Relaxed structures from a DFT study of interstitial Cu at the inversion domain boundary of the type IDB* on (10-10) in GaN (P63mc)

They can include metastable forms and reference structures, such as a clean host or a free molecule. Learned potentials proposed many of the starting structures, and made any amorphous part.

A guest at one site (CuGa144N144, charge +1), relaxed in r2SCAN:
289
Lattice="9.551 0 0 0 10.3685 0 0 0 33.1744" pbc="T T T"
N 0 3.193 0.874
N 3.184 3.193 0.874
N 6.368 3.193 0.874
Ga 0 5.145 0.873
Ga 3.184 5.145 0.873
Ga 6.368 5.145 0.873
N 0 8.377 0.873
N 3.184 8.377 0.873
N 6.368 8.377 0.873
Ga 0 10.329 0.873
Ga 3.184 10.329 0.873
Ga 6.368 10.329 0.873
N 1.592 0.6 1.789
N 4.776 0.6 1.789
N 7.96 0.6 1.789
Ga 1.592 2.552 1.786
Ga 4.776 2.552 1.786
Ga 7.96 2.552 1.786
N 1.592 5.784 1.789
N 4.776 5.784 1.789
N 7.96 5.784 1.789
Ga 1.592 7.737 1.786
Ga 4.776 7.737 1.786
Ga 7.96 7.737 1.786
N 1.592 3.192 3.626
N 4.776 3.192 3.626
N 7.96 3.192 3.626
Ga 1.592 5.145 3.624
Ga 4.776 5.145 3.623
Ga 7.96 5.145 3.623
N 1.592 8.376 3.626
N 4.776 8.376 3.626
N 7.96 8.376 3.626
Ga 1.592 10.33 3.624
Ga 4.776 10.33 3.624
Ga 7.96 10.33 3.624
N 0 0.598 4.543
N 3.184 0.598 4.543
N 6.368 0.598 4.543
Ga 0.001 2.547 4.53
Ga 3.184 2.547 4.53
Ga 6.368 2.547 4.529
N 0 5.782 4.542
N 3.184 5.782 4.542
N 6.368 5.782 4.541
Ga 0 7.731 4.529
Ga 3.184 7.731 4.529
Ga 6.368 7.731 4.529
N 0.001 3.198 6.375
N 3.183 3.198 6.375
N 6.368 3.198 6.375
Ga 0.001 5.142 6.38
Ga 3.184 5.142 6.38
Ga 6.368 5.142 6.379
N 0.001 8.383 6.375
N 3.184 8.383 6.375
N 6.368 8.383 6.374
Ga 0.001 10.327 6.382
Ga 3.184 10.327 6.382
Ga 6.368 10.327 6.382
N 1.592 0.585 7.27
N 4.776 0.585 7.268
N 7.96 0.585 7.268
Ga 1.592 2.566 7.252
Ga 4.775 2.566 7.25
Ga 7.96 2.566 7.25
N 1.592 5.771 7.266
N 4.776 5.771 7.263
N 7.959 5.771 7.263
Ga 1.592 7.752 7.252
Ga 4.776 7.752 7.25
Ga 7.959 7.752 7.25
Ga 1.592 0.652 9.207
Ga 4.776 0.651 9.204
Ga 7.959 0.651 9.204
N 1.592 2.632 9.207
N 4.775 2.631 9.204
N 7.96 2.631 9.204
Ga 1.592 5.837 9.201
Ga 4.777 5.836 9.197
Ga 7.958 5.836 9.197
N 1.592 7.817 9.207
N 4.776 7.816 9.205
N 7.959 7.816 9.205
N 0 0.024 10.102
N 3.185 0.024 10.102
N 6.368 0.022 10.099
Ga 0 3.262 10.072
Ga 3.185 3.262 10.072
Ga 6.368 3.261 10.067
N 3.186 5.206 10.091
N 6.368 5.205 10.092
N 9.549 5.206 10.091
Ga 3.185 8.449 10.073
Ga 6.368 8.447 10.074
Ga 9.55 8.449 10.073
Ga 3.188 0.681 11.93
Ga 6.368 0.675 11.928
Ga 9.548 0.681 11.93
N 3.186 2.63 11.934
N 6.368 2.624 11.923
N 9.549 2.63 11.933
Ga 3.196 5.865 11.911
Ga 6.368 5.863 11.917
Ga 9.539 5.865 11.911
N -0.001 7.812 11.934
N 3.185 7.812 11.934
N 6.368 7.81 11.933
N 1.592 0.044 12.849
Ga 1.592 3.26 12.835
Ga 4.783 3.265 12.827
Ga 7.952 3.265 12.827
N 1.592 5.218 12.816
N 4.78 5.219 12.846
N 7.955 5.219 12.846
Ga 4.778 8.45 12.839
Ga 7.957 8.45 12.839
Ga 1.592 8.47 12.821
N 4.777 0.032 12.852
N 7.958 0.032 12.852
Ga 1.592 5.945 14.571
Ga 1.592 0.658 14.687
Ga 4.788 0.654 14.684
Ga 7.947 0.654 14.684
N 1.592 2.617 14.685
N 4.808 2.609 14.672
N 7.927 2.609 14.672
Ga 4.806 5.873 14.667
Ga 7.929 5.873 14.667
N 4.779 7.819 14.694
N 7.956 7.819 14.694
N 1.592 7.854 14.686
N 3.188 0.045 15.619
N 6.368 0.033 15.627
N 9.547 0.045 15.619
Ga 3.246 3.188 15.578
Ga 9.489 3.188 15.578
Ga 6.368 3.27 15.619
N 3.232 5.238 15.594
N 6.368 5.224 15.622
N 9.504 5.238 15.593
Ga 3.194 8.463 15.611
Ga 6.368 8.454 15.622
Ga 9.541 8.463 15.611
Cu 1.592 4.636 16.547
Ga 3.189 0.66 17.468
Ga 6.368 0.686 17.462
Ga 9.546 0.66 17.468
N 3.192 2.62 17.466
N 6.368 2.64 17.458
N 9.543 2.62 17.466
Ga 6.368 5.867 17.463
Ga 9.451 5.95 17.531
Ga 3.285 5.95 17.531
N 6.368 7.818 17.463
N 3.193 7.858 17.468
N 9.542 7.858 17.468
N 1.592 0.047 18.392
N 4.783 0.051 18.39
N 7.952 0.051 18.39
Ga 4.781 3.266 18.396
Ga 7.954 3.266 18.396
N 1.592 5.24 18.447
N 4.803 5.222 18.411
N 7.933 5.222 18.411
Ga 1.592 8.467 18.403
Ga 4.794 8.479 18.403
Ga 7.941 8.479 18.403
Ga 1.592 3.19 18.467
Ga 4.778 0.68 20.241
Ga 7.957 0.68 20.241
N 4.776 2.634 20.228
N 7.959 2.634 20.228
N 1.592 7.819 20.231
N 4.778 7.816 20.227
N 7.957 7.816 20.227
Ga 1.592 0.654 20.255
N 1.592 2.61 20.272
Ga 1.592 5.871 20.288
Ga 4.785 5.864 20.263
Ga 7.95 5.864 20.263
N 6.368 0.04 21.148
N 3.19 0.035 21.151
N 9.545 0.035 21.151
Ga 3.195 3.273 21.167
Ga 6.368 3.271 21.155
Ga 9.541 3.273 21.167
N 3.19 5.222 21.16
N 6.368 5.22 21.164
N 9.546 5.222 21.16
Ga 3.189 8.457 21.154
Ga 6.368 8.461 21.155
Ga 9.546 8.457 21.154
Ga 3.186 0.672 23.01
Ga 6.368 0.672 23.008
Ga 9.55 0.672 23.01
N 3.187 2.616 22.99
N 6.368 2.617 22.984
N 9.549 2.616 22.99
Ga 3.187 5.858 23.02
Ga 6.368 5.858 23.02
Ga 9.548 5.858 23.02
N -0.001 7.801 22.982
N 3.185 7.801 22.982
N 6.368 7.802 22.982
N 1.592 0.042 23.875
N 4.777 0.042 23.878
N 7.958 0.042 23.878
Ga 1.592 3.244 23.882
Ga 4.778 3.245 23.884
Ga 7.957 3.245 23.884
N 1.592 5.226 23.881
N 4.777 5.226 23.885
N 7.958 5.226 23.885
Ga 1.592 8.431 23.877
Ga 4.776 8.431 23.879
Ga 7.959 8.431 23.879
N 1.592 3.178 25.817
N 4.776 3.178 25.819
N 7.959 3.178 25.819
Ga 1.592 5.158 25.835
Ga 4.776 5.158 25.838
Ga 7.959 5.158 25.838
N 1.592 8.362 25.813
N 4.776 8.362 25.815
N 7.959 8.362 25.815
Ga 1.592 10.343 25.831
Ga 4.776 10.343 25.832
Ga 7.959 10.343 25.832
N 0 0.606 26.708
N 3.184 0.606 26.708
N 6.368 0.606 26.709
Ga 0 2.549 26.703
Ga 3.184 2.549 26.703
Ga 6.368 2.549 26.705
N 0.001 5.791 26.71
N 3.183 5.791 26.71
N 6.368 5.791 26.712
Ga 0 7.735 26.701
Ga 3.184 7.735 26.701
Ga 6.368 7.735 26.702
N 0 3.19 28.542
N 3.184 3.19 28.542
N 6.368 3.19 28.543
N 0 8.374 28.54
N 3.184 8.374 28.54
N 6.368 8.374 28.541
Ga 0 5.139 28.556
Ga 3.184 5.139 28.556
Ga 6.368 5.139 28.557
Ga 0 10.323 28.554
Ga 3.184 10.323 28.554
Ga 6.368 10.323 28.555
N 1.592 0.6 29.457
N 4.776 0.6 29.457
N 7.96 0.6 29.457
Ga 1.592 2.553 29.46
Ga 4.776 2.553 29.461
Ga 7.96 2.553 29.461
N 1.592 5.784 29.459
N 4.775 5.784 29.459
N 7.96 5.784 29.459
Ga 1.592 7.738 29.459
Ga 4.776 7.738 29.459
Ga 7.96 7.738 29.459
N 1.592 3.192 31.295
N 4.776 3.192 31.295
N 7.96 3.192 31.295
Ga 1.592 5.144 31.299
Ga 4.776 5.144 31.299
Ga 7.96 5.144 31.299
N 1.592 8.377 31.294
N 4.776 8.376 31.294
N 7.96 8.376 31.294
Ga 1.592 10.329 31.298
Ga 4.776 10.329 31.298
Ga 7.96 10.329 31.298
N 0 0.6 32.211
N 3.184 0.6 32.211
N 6.368 0.6 32.211
Ga 0 2.553 32.212
Ga 3.184 2.553 32.212
Ga 6.368 2.553 32.212
N 0 5.785 32.211
N 3.184 5.785 32.211
N 6.368 5.785 32.211
Ga 0 7.737 32.211
Ga 3.184 7.737 32.211
Ga 6.368 7.737 32.211

A guest at one site (CuGa144N144, charge +1), relaxed in r2SCAN:
289
Lattice="9.551 0 0 0 10.3685 0 0 0 33.1744" pbc="T T T"
N 0 3.193 0.876
N 3.184 3.193 0.876
N 6.368 3.193 0.876
Ga 0 5.145 0.876
Ga 3.184 5.145 0.876
Ga 6.368 5.145 0.876
N 0 8.377 0.876
N 3.184 8.377 0.876
N 6.368 8.377 0.876
Ga 0 10.329 0.875
Ga 3.184 10.329 0.875
Ga 6.368 10.329 0.875
N 1.592 0.6 1.792
N 4.776 0.6 1.792
N 7.959 0.6 1.792
Ga 1.592 2.552 1.788
Ga 4.776 2.552 1.788
Ga 7.959 2.552 1.788
N 1.592 5.784 1.793
N 4.776 5.784 1.793
N 7.959 5.784 1.793
Ga 1.592 7.736 1.789
Ga 4.776 7.736 1.789
Ga 7.959 7.736 1.789
N 1.592 3.192 3.629
N 4.775 3.192 3.628
N 7.96 3.192 3.628
Ga 1.592 5.145 3.628
Ga 4.775 5.145 3.628
Ga 7.96 5.145 3.628
N 1.592 8.376 3.63
N 4.775 8.376 3.63
N 7.96 8.376 3.63
Ga 1.592 10.329 3.627
Ga 4.775 10.329 3.626
Ga 7.96 10.329 3.626
N 0 0.598 4.545
N 3.184 0.598 4.545
N 6.368 0.598 4.544
Ga 0 2.547 4.531
Ga 3.184 2.547 4.531
Ga 6.368 2.547 4.53
N 0 5.782 4.547
N 3.184 5.782 4.547
N 6.368 5.782 4.546
Ga 0 7.731 4.533
Ga 3.184 7.731 4.533
Ga 6.368 7.731 4.532
N 0.001 3.199 6.377
N 3.183 3.199 6.377
N 6.368 3.199 6.375
Ga 0 5.143 6.386
Ga 3.184 5.143 6.386
Ga 6.368 5.143 6.385
N 0 8.382 6.379
N 3.184 8.382 6.379
N 6.368 8.382 6.378
Ga 0 10.326 6.384
Ga 3.184 10.326 6.384
Ga 6.368 10.325 6.382
Ga 4.776 2.566 7.249
Ga 7.959 2.566 7.249
N 1.592 0.586 7.27
N 4.776 0.586 7.268
N 7.959 0.586 7.268
Ga 1.592 2.566 7.252
N 1.592 5.77 7.274
N 4.776 5.77 7.272
N 7.959 5.77 7.272
Ga 1.592 7.751 7.256
Ga 4.776 7.751 7.255
Ga 7.959 7.751 7.255
Ga 1.592 0.652 9.205
Ga 4.778 0.652 9.203
Ga 7.957 0.652 9.203
N 1.592 2.634 9.206
N 4.777 2.634 9.202
N 7.958 2.634 9.202
Ga 1.592 5.838 9.21
Ga 4.776 5.839 9.208
Ga 7.959 5.839 9.208
N 1.592 7.819 9.212
N 4.777 7.818 9.209
N 7.958 7.818 9.209
N 3.187 0.024 10.097
N 6.368 0.024 10.103
N 9.549 0.024 10.097
Ga 3.187 3.266 10.066
Ga 6.368 3.266 10.067
Ga 9.548 3.266 10.066
N -0.001 5.209 10.105
N 3.185 5.209 10.105
N 6.368 5.21 10.105
Ga 3.186 8.448 10.077
Ga 6.368 8.449 10.079
Ga 9.549 8.448 10.077
Ga 3.194 0.68 11.92
Ga 6.368 0.679 11.932
Ga 9.541 0.68 11.92
N 3.189 2.63 11.927
N 6.368 2.628 11.923
N 9.546 2.63 11.927
Ga 3.189 5.865 11.933
Ga 6.368 5.868 11.932
Ga 9.546 5.865 11.933
N 3.19 7.812 11.936
N 6.368 7.817 11.939
N 9.545 7.812 11.936
N 1.592 0.018 12.815
Ga 1.592 3.279 12.799
Ga 4.785 3.272 12.824
Ga 7.95 3.272 12.824
Ga 1.592 8.43 12.832
Ga 4.778 8.456 12.846
Ga 7.957 8.456 12.846
N 4.776 0.042 12.859
N 7.959 0.042 12.859
N 1.592 5.227 12.856
N 4.778 5.224 12.861
N 7.957 5.224 12.861
Ga 1.592 0.598 14.62
N 1.592 2.649 14.641
Ga 4.781 0.674 14.691
Ga 7.954 0.674 14.691
N 4.802 2.63 14.676
N 7.933 2.63 14.676
Ga 1.592 5.874 14.684
Ga 4.794 5.887 14.684
Ga 7.941 5.887 14.684
N 1.592 7.823 14.695
N 4.783 7.828 14.697
N 7.952 7.828 14.697
N 3.192 0.028 15.621
N 6.368 0.048 15.629
N 9.543 0.028 15.621
Ga 6.368 3.275 15.624
Ga 3.284 3.358 15.556
Ga 9.451 3.358 15.556
N 6.368 5.226 15.624
N 3.193 5.266 15.619
N 9.542 5.266 15.62
Ga 3.189 8.436 15.619
Ga 9.546 8.436 15.619
Ga 6.368 8.463 15.625
Cu 1.592 2.043 16.54
Ga 3.246 0.596 17.509
Ga 9.489 0.596 17.509
Ga 6.368 0.678 17.468
N 3.231 2.647 17.493
N 6.368 2.632 17.465
N 9.504 2.647 17.493
Ga 3.194 5.871 17.476
Ga 6.368 5.862 17.466
Ga 9.541 5.871 17.476
N 3.188 7.821 17.468
N 6.368 7.81 17.46
N 9.547 7.821 17.468
N 1.592 0.025 18.403
N 4.808 0.017 18.415
N 7.927 0.017 18.415
Ga 4.806 3.281 18.421
Ga 7.929 3.281 18.421
N 4.779 5.227 18.393
N 7.956 5.227 18.393
N 1.592 5.262 18.401
Ga 1.592 8.434 18.4
Ga 4.788 8.43 18.403
Ga 7.947 8.43 18.403
Ga 1.592 3.353 18.516
N 4.78 2.627 20.241
N 7.955 2.627 20.241
Ga 4.778 5.858 20.248
Ga 7.957 5.858 20.248
N 1.592 7.821 20.238
N 4.777 7.809 20.235
N 7.958 7.809 20.235
Ga 1.592 0.668 20.252
Ga 4.783 0.673 20.26
Ga 7.952 0.673 20.26
N 1.592 2.626 20.271
Ga 1.592 5.878 20.266
N 3.186 0.038 21.154
N 6.367 0.032 21.164
N 9.549 0.038 21.154
Ga 3.196 3.272 21.176
Ga 6.367 3.271 21.17
Ga 9.539 3.272 21.176
N -0.001 5.22 21.153
N 3.185 5.22 21.153
N 6.368 5.218 21.155
Ga 3.187 8.457 21.157
Ga 6.368 8.451 21.159
Ga 9.548 8.457 21.157
Ga -0.001 0.67 23.015
Ga 3.184 0.67 23.015
Ga 6.367 0.669 23.02
N 3.186 2.614 22.996
N 6.367 2.613 22.995
N 9.549 2.614 22.996
Ga 3.185 5.857 23.014
Ga 6.368 5.855 23.013
Ga 9.55 5.857 23.014
N 0 7.8 22.985
N 3.184 7.8 22.985
N 6.368 7.798 22.988
N 1.592 0.04 23.88
N 4.775 0.039 23.883
N 7.96 0.039 23.883
Ga 1.592 3.244 23.886
Ga 4.777 3.244 23.89
Ga 7.958 3.244 23.89
N 1.592 5.225 23.88
N 4.776 5.224 23.882
N 7.959 5.224 23.882
Ga 1.592 8.428 23.881
Ga 4.776 8.427 23.883
Ga 7.959 8.427 23.883
N 1.592 3.179 25.821
N 4.776 3.179 25.824
N 7.959 3.179 25.824
Ga 1.592 5.16 25.835
Ga 4.776 5.16 25.837
Ga 7.959 5.16 25.837
N 1.592 8.362 25.817
N 4.776 8.361 25.819
N 7.959 8.361 25.819
Ga 1.592 10.342 25.835
Ga 4.775 10.342 25.837
Ga 7.96 10.342 25.837
N 0.001 0.606 26.712
N 3.183 0.606 26.712
N 6.367 0.606 26.712
Ga 0 2.55 26.707
Ga 3.183 2.55 26.707
Ga 6.367 2.55 26.708
N 0.001 5.791 26.712
N 3.183 5.791 26.712
N 6.368 5.791 26.713
Ga 0.001 7.734 26.705
Ga 3.183 7.734 26.705
Ga 6.367 7.734 26.705
N 0 3.19 28.545
N 3.184 3.19 28.545
N 6.367 3.19 28.546
N 0 8.374 28.544
N 3.184 8.374 28.544
N 6.367 8.374 28.544
Ga 0 5.139 28.558
Ga 3.184 5.139 28.558
Ga 6.367 5.139 28.558
Ga 0 10.323 28.558
Ga 3.184 10.323 28.558
Ga 6.367 10.323 28.558
N 1.592 0.6 29.461
N 4.775 0.6 29.461
N 7.96 0.6 29.461
Ga 1.592 2.553 29.464
Ga 4.775 2.553 29.464
Ga 7.96 2.553 29.464
N 1.592 5.784 29.461
N 4.775 5.784 29.461
N 7.96 5.784 29.461
Ga 1.592 7.738 29.463
Ga 4.775 7.738 29.463
Ga 7.959 7.738 29.463
N 1.592 3.192 31.298
N 4.776 3.192 31.298
N 7.959 3.192 31.298
Ga 1.592 5.144 31.301
Ga 4.776 5.144 31.301
Ga 7.959 5.144 31.301
N 1.592 8.376 31.298
N 4.776 8.376 31.298
N 7.959 8.376 31.298
Ga 1.592 10.328 31.301
Ga 4.776 10.328 31.301
Ga 7.959 10.328 31.301
N 0 0.6 32.214
N 3.184 0.6 32.214
N 6.367 0.6 32.213
Ga 0 2.553 32.214
Ga 3.184 2.553 32.214
Ga 6.367 2.553 32.214
N 0 5.785 32.214
N 3.184 5.785 32.214
N 6.367 5.785 32.214
Ga 0 7.737 32.214
Ga 3.184 7.737 32.214
Ga 6.367 7.737 32.214

A guest at one site (CuGa144N144, charge +1), relaxed in r2SCAN:
289
Lattice="9.551 0 0 0 10.3685 0 0 0 33.1744" pbc="T T T"
Ga 6.362 5.132 0.849
N 6.362 8.368 0.843
Ga 3.18 10.318 0.848
Ga 6.362 10.32 0.841
Ga 9.544 10.318 0.848
N 3.179 3.18 0.863
N 6.362 3.182 0.861
N 9.545 3.18 0.863
Ga 3.179 5.132 0.852
Ga 9.545 5.132 0.852
N 3.181 8.365 0.854
N 9.543 8.365 0.854
Ga 1.587 7.72 1.748
Ga 4.778 7.722 1.747
Ga 7.946 7.722 1.747
N 1.587 0.585 1.773
N 4.774 0.588 1.772
N 7.95 0.588 1.772
Ga 1.587 2.537 1.765
Ga 4.772 2.54 1.767
Ga 7.952 2.54 1.767
N 1.587 5.768 1.779
N 4.772 5.77 1.779
N 7.952 5.77 1.779
N 1.587 3.17 3.617
N 4.773 3.174 3.619
N 7.951 3.174 3.619
Ga 1.587 5.121 3.606
Ga 4.778 5.126 3.607
Ga 7.946 5.126 3.607
N 1.587 8.352 3.598
N 4.787 8.363 3.591
N 7.937 8.363 3.591
Ga 1.587 10.308 3.596
Ga 4.783 10.316 3.596
Ga 7.941 10.316 3.596
N 3.185 0.58 4.512
N 6.362 0.582 4.548
N 9.539 0.58 4.512
Ga 3.18 2.529 4.512
Ga 6.362 2.533 4.527
Ga 9.544 2.529 4.512
N 3.179 5.755 4.537
N 6.362 5.766 4.546
N 9.545 5.755 4.537
Ga 3.202 7.705 4.456
Ga 6.362 7.716 4.518
Ga 9.522 7.705 4.456
N 3.197 8.348 6.306
N 9.528 8.348 6.307
Ga 3.213 10.327 6.335
Ga 9.511 10.327 6.334
N 3.18 3.16 6.373
N 6.362 3.188 6.377
N 9.544 3.161 6.373
Ga 3.214 5.093 6.369
Ga 6.362 5.136 6.392
Ga 9.51 5.093 6.369
N 6.362 8.372 6.368
Ga 6.362 10.317 6.394
Ga 1.587 7.535 6.982
N 1.586 0.603 7.232
N 4.767 0.571 7.29
N 7.957 0.571 7.29
Ga 1.586 2.573 7.276
Ga 4.776 2.557 7.267
Ga 7.948 2.557 7.267
N 1.587 5.673 7.27
N 4.768 5.765 7.284
N 7.956 5.765 7.284
Ga 4.771 7.746 7.254
Ga 7.953 7.746 7.254
Cu 1.582 9.396 8.249
Ga 4.771 0.677 9.245
Ga 7.953 0.677 9.244
N 1.587 2.749 9.228
N 4.768 2.657 9.214
N 7.956 2.657 9.214
Ga 1.586 5.849 9.222
Ga 4.776 5.866 9.232
Ga 7.948 5.866 9.232
N 4.767 7.851 9.208
N 7.957 7.851 9.209
N 1.586 7.82 9.267
Ga 1.587 0.888 9.517
N 6.362 0.051 10.13
Ga 3.214 3.33 10.129
Ga 6.362 3.286 10.106
Ga 9.51 3.329 10.129
N 6.362 5.234 10.121
N 3.18 5.262 10.125
N 9.544 5.262 10.125
Ga 6.362 8.475 10.104
N 3.197 0.075 10.192
N 9.528 0.075 10.192
Ga 3.213 8.464 10.163
Ga 9.511 8.464 10.164
Ga 3.202 0.718 12.042
Ga 6.362 0.707 11.98
Ga 9.522 0.718 12.042
N 3.179 2.667 11.961
N 6.362 2.656 11.952
N 9.545 2.667 11.961
Ga 3.18 5.894 11.986
Ga 6.362 5.89 11.971
Ga 9.544 5.894 11.987
N 3.185 7.843 11.986
N 6.362 7.841 11.951
N 9.539 7.843 11.987
N 1.587 0.07 12.901
N 4.787 0.06 12.907
N 7.937 0.06 12.907
Ga 1.587 3.302 12.893
Ga 4.778 3.297 12.891
Ga 7.946 3.297 12.891
N 4.773 5.248 12.879
N 7.951 5.248 12.88
N 1.587 5.252 12.881
Ga 1.587 8.484 12.903
Ga 4.783 8.475 12.902
Ga 7.941 8.475 12.903
N 1.587 2.654 14.719
N 4.772 2.653 14.719
N 7.952 2.653 14.719
Ga 1.587 5.886 14.733
Ga 4.772 5.883 14.732
Ga 7.952 5.883 14.732
N 1.587 7.838 14.725
N 4.774 7.834 14.726
N 7.95 7.834 14.727
Ga 1.587 0.702 14.75
Ga 4.778 0.701 14.751
Ga 7.946 0.701 14.751
N 3.181 0.058 15.644
N 9.543 0.058 15.644
Ga 3.179 3.291 15.646
Ga 6.362 3.29 15.649
Ga 9.545 3.291 15.646
N 3.179 5.242 15.635
N 6.362 5.241 15.638
N 9.545 5.242 15.635
N 6.362 0.055 15.655
Ga 3.18 8.473 15.65
Ga 6.362 8.471 15.657
Ga 9.544 8.473 15.65
Ga 3.179 0.693 17.49
Ga 6.362 0.693 17.496
Ga 9.545 0.693 17.49
N 3.179 2.645 17.473
N 6.362 2.645 17.476
N 9.545 2.645 17.473
Ga 3.179 5.877 17.483
Ga 6.362 5.876 17.485
Ga 9.545 5.877 17.483
N 3.179 7.829 17.476
N 6.362 7.828 17.481
N 9.545 7.829 17.476
N 1.587 0.051 18.393
N 4.769 0.051 18.397
N 7.955 0.051 18.397
Ga 1.587 3.284 18.396
Ga 4.77 3.284 18.398
Ga 7.954 3.284 18.398
N 1.587 5.236 18.389
N 4.77 5.235 18.39
N 7.954 5.235 18.39
Ga 1.587 8.467 18.398
Ga 4.77 8.467 18.401
Ga 7.954 8.467 18.401
Ga 1.587 0.686 20.238
Ga 4.77 0.686 20.24
Ga 7.954 0.686 20.24
N 1.587 2.639 20.227
N 4.77 2.639 20.228
N 7.954 2.639 20.228
Ga 1.587 5.87 20.235
Ga 4.77 5.87 20.236
Ga 7.954 5.87 20.236
N 1.587 7.823 20.228
N 4.77 7.823 20.23
N 7.954 7.823 20.23
N 3.178 0.046 21.146
N 6.362 0.046 21.146
N 9.546 0.046 21.146
Ga 3.178 3.282 21.14
Ga 6.362 3.282 21.141
Ga 9.546 3.282 21.14
N 3.178 5.231 21.143
N 6.362 5.231 21.143
N 9.546 5.231 21.143
Ga 3.178 8.466 21.141
Ga 6.362 8.466 21.142
Ga 9.546 8.466 21.141
Ga 3.178 0.682 22.994
Ga 6.362 0.682 22.994
Ga 9.546 0.682 22.994
N 3.178 2.626 22.975
N 6.362 2.626 22.975
N 9.546 2.626 22.975
Ga 3.178 5.866 22.993
Ga 6.362 5.866 22.993
Ga 9.546 5.866 22.993
N 3.178 7.81 22.976
N 6.362 7.81 22.976
N 9.546 7.81 22.976
N 1.587 0.052 23.869
N 4.77 0.052 23.869
N 7.954 0.052 23.869
Ga 1.587 3.255 23.861
Ga 4.77 3.255 23.861
Ga 7.954 3.255 23.861
N 1.587 5.236 23.868
N 4.77 5.236 23.868
N 7.954 5.236 23.868
Ga 1.587 8.44 23.86
Ga 4.77 8.44 23.86
Ga 7.954 8.44 23.86
N 1.587 3.186 25.805
N 4.77 3.186 25.805
N 7.954 3.186 25.805
Ga 1.587 5.167 25.812
Ga 4.77 5.167 25.812
Ga 7.954 5.167 25.812
N 1.587 8.371 25.804
N 4.77 8.371 25.804
N 7.954 8.371 25.804
Ga 1.587 10.351 25.812
Ga 4.77 10.351 25.812
Ga 7.954 10.351 25.812
N 3.178 0.613 26.697
N 6.362 0.613 26.697
N 9.546 0.613 26.697
Ga 3.178 2.556 26.68
Ga 6.362 2.556 26.68
Ga 9.546 2.556 26.68
N 3.178 5.797 26.698
N 6.362 5.797 26.697
N 9.546 5.797 26.698
Ga 3.178 7.74 26.679
Ga 6.362 7.74 26.678
Ga 9.546 7.74 26.679
N 3.178 3.192 28.529
N 6.362 3.192 28.529
N 9.546 3.192 28.529
Ga 3.178 5.141 28.532
Ga 6.362 5.141 28.532
Ga 9.546 5.141 28.532
N 3.178 8.376 28.527
N 6.362 8.376 28.527
N 9.546 8.376 28.527
Ga 3.178 10.325 28.531
Ga 6.362 10.325 28.531
Ga 9.546 10.325 28.531
N 1.587 0.599 29.445
N 4.77 0.6 29.443
N 7.954 0.6 29.443
Ga 1.587 2.553 29.438
Ga 4.77 2.553 29.437
Ga 7.954 2.553 29.437
N 1.587 5.783 29.446
N 4.77 5.783 29.445
N 7.954 5.783 29.445
Ga 1.587 7.737 29.435
Ga 4.77 7.737 29.433
Ga 7.954 7.737 29.433
N 1.587 3.187 31.284
N 4.77 3.187 31.282
N 7.954 3.187 31.282
Ga 1.587 5.139 31.276
Ga 4.77 5.139 31.275
Ga 7.954 5.139 31.275
N 1.587 8.372 31.279
N 4.769 8.372 31.276
N 7.955 8.372 31.276
Ga 1.587 10.324 31.275
Ga 4.77 10.324 31.272
Ga 7.954 10.324 31.272
N 3.179 0.593 32.197
N 6.362 0.595 32.192
N 9.545 0.593 32.197
Ga 3.179 2.546 32.19
Ga 6.362 2.547 32.188
Ga 9.545 2.546 32.19
N 3.179 5.777 32.199
N 6.362 5.777 32.197
N 9.545 5.777 32.199
Ga 3.179 7.73 32.183
Ga 6.362 7.729 32.177
Ga 9.545 7.73 32.183
